Relaxed surfaces of Sr2MgWO6 (I4/m)

Miller indices refer to the conventional cell with roughly a = 5.6 Å, c = 8.0 Å. A slab's termination, or an adsorbate's site, needn't be the most stable one. Unless it was free, the lattice is the bulk crystal's, which may come from another functional.

A (101) slab (6 Mg, 36 O, 12 Sr and 6 W atoms), relaxed in r2SCAN:
60
Lattice="5.6032 0 0 -0.0651 9.6672 0 0 0 29.0976" pbc="T T F"
Mg 5.489 9.583 8.172
O 3.735 9.184 8.645
O 1.144 8.393 8.831
O 0.343 1.586 8.875
O 4.268 3.753 8.882
O 3.173 6.526 8.864
Sr 0.004 6.212 9.022
Sr 2.816 1.766 9.133
O 1.365 4.125 9.067
W 0.038 3.21 9.948
W 2.781 7.984 9.863
O 1.603 7.017 11.036
O 4.304 7.545 10.976
O 2.542 9.57 11.024
O 4.379 2.205 11.078
O 5.38 4.737 11.121
Sr 2.823 4.761 11.103
O 1.446 2.53 11.177
Sr 0.093 0.034 11.276
Mg 2.856 1.57 12.29
Mg 0.019 6.419 12.268
Sr 2.813 8.019 13.346
O 4.245 0.57 13.42
Sr 0.044 3.194 13.374
O 3.073 3.261 13.437
O 4.054 5.798 13.443
O 0.24 8.099 13.414
O 1.34 0.922 13.503
O 1.371 5.389 13.452
W 2.834 4.796 14.549
W 0 9.63 14.549
O 4.298 4.204 15.646
O 4.328 8.67 15.594
O 5.428 1.493 15.684
O 1.614 3.794 15.654
O 2.595 6.332 15.66
Sr 0.021 6.399 15.724
O 1.423 9.023 15.678
Sr 2.855 1.573 15.752
Mg 0.046 3.173 16.829
Mg 2.812 8.023 16.808
Sr -0.028 9.559 17.821
O 4.223 7.063 17.921
Sr 2.846 4.832 17.994
O 0.288 4.856 17.977
O 1.29 7.388 18.019
O 3.126 0.022 18.073
O 1.364 2.047 18.122
O 4.065 2.576 18.061
W 0.027 6.382 19.15
W 2.888 1.608 19.234
O 4.303 5.467 20.031
Sr 2.852 7.827 19.964
Sr 0.061 3.381 20.076
O 2.495 3.066 20.233
O 1.401 5.84 20.216
O 5.325 8.007 20.223
O 4.525 1.2 20.267
O 1.933 0.408 20.453
Mg 0.18 0.009 20.925
